Relaxed structures from a DFT study of the reaction C2H3O2* + H* → AcOH at a full inhibitor layer of acetic acid (bound by AcOH + OH* → C2H3O2* + H2O; 3.4 per nm²) on amorphous WO3 with 4.1 OH per nm² (a model of tungsten's native oxide)

They can include metastable forms and reference structures, such as a clean host or a free molecule. Learned potentials proposed many of the starting structures, and made any amorphous part.

A slab (C8H12O78W24), relaxed in r2SCAN+rVV10 with the first 41 atoms held:
122
Lattice="13 0 0 -6.5 11.2583 0 0 0 30" pbc="T T F"
O 9.265 6.312 6
O 4.03 7.802 6.834
O 5.083 1.396 6.901
O 6.802 7.093 6.995
W 8.525 6.497 7.505
O 9.619 2.319 7.848
W 5.19 7.299 7.954
O -4.59 11.031 8.09
O 8.461 4.839 8.161
O -3.351 7.589 8.39
W 5.209 1.922 8.495
O -0.436 8.037 8.541
O 4.078 3.421 8.591
O 6.772 2.964 8.651
O 0 2.267 8.779
O 4.562 5.848 8.786
O 1.914 5.646 9.039
W 8.707 3.062 9.056
O 5.324 8.605 9.173
O 6.236 0.538 9.312
O -2.498 9.727 9.434
O 3.776 1.086 9.534
O 7.17 6.813 9.628
W -1.751 8.041 9.59
W 3.143 4.679 9.686
W -3.952 10.958 9.659
O -5.116 9.355 10.006
O -2.032 6.262 10.066
O 8.383 1.628 10.191
O 9.856 3.882 10.182
O 2.038 3.284 10.321
W 0.402 2.379 10.408
O 1.269 0.734 10.642
W 6.707 8.163 10.662
O -0.513 4.042 10.75
W 7.045 0.512 11.014
O 11.819 1.503 11.228
O 2.555 7.682 11.188
O 1.342 10.29 11.179
O 3.686 5.254 11.291
O -0.996 8.367 11.286
W -1.931 4.97 11.43
O 5.744 9.812 11.404
O 5.268 7.287 11.629
O 5.372 0.168 11.743
O -3.494 10.365 11.769
O 9.277 5.721 12.005
O 7.765 7.871 12.185
W 5.1 11.246 12.221
W 3.577 7.038 12.373
O 7.227 1.683 12.494
O -1 6.097 12.452
O 3.194 1.654 12.576
O 3.439 10.992 12.662
O 10.628 3.721 12.814
W 3.867 0.138 12.937
O 0.511 2.914 13.015
W -0.692 8.16 13.204
O 1.034 8.715 13.259
W 8.766 6.795 13.363
O -2.705 7.699 13.379
O 2.366 5.948 13.453
O 3.592 8.424 13.585
O 12.487 0.164 13.715
O -1.342 9.693 13.691
O 7.196 5.891 13.943
O 4.641 5.859 14.072
O 5.282 0.952 14.189
W 6.824 1.832 14.334
O 7.906 0.004 14.354
O 8.637 2.806 14.366
O 6.153 3.456 14.395
W 2.359 9.752 14.413
O -3.734 10.888 14.505
O 2.656 3.307 14.629
W 10.167 3.692 14.63
O 9.63 5.445 14.567
W 0.716 3.213 14.712
O -0.479 7.251 14.84
O 8.273 8.124 14.91
O -1.002 3.987 15.027
W 2.988 5.126 15.047
O 10.787 1.857 15.13
W 6.011 5.396 15.306
O 3.92 10.465 15.315
O 1.185 4.903 15.54
W -4.696 9.783 15.593
O 0.36 1.729 15.672
W 11.708 0.447 15.817
O 1.739 9.027 15.807
O 6.618 10.329 15.948
O 4.48 4.507 16.059
O 7.045 1.565 16.235
C -0.62 7.309 16.224
H -2.732 7.435 16.162
O 2.966 6.582 16.257
O 6.07 6.774 16.307
H -1.863 8.98 16.3
O 7.497 4.521 16.378
C -1.89 7.942 16.632
O 9.606 3.87 16.656
O -0.584 10.958 16.783
C 6.819 0.455 17.007
O 0.227 6.899 16.951
C 8.473 4.189 17.117
O -3.953 9.737 17.117
O 11.406 0.62 17.478
C 2.933 6.544 17.628
H 8.806 0.174 17.697
H -1.986 7.93 17.713
H 3.852 8.469 17.721
C 7.81 0.333 18.118
H 2.137 8.417 18.12
O 2.803 5.501 18.205
C 3.086 7.893 18.241
C 8.273 4.205 18.591
H 7.854 1.262 18.688
H 7.304 3.771 18.836
H 1.044 10.762 18.766
H 8.242 5.251 18.909
H 9.084 3.696 19.102
H 3.323 7.784 19.295
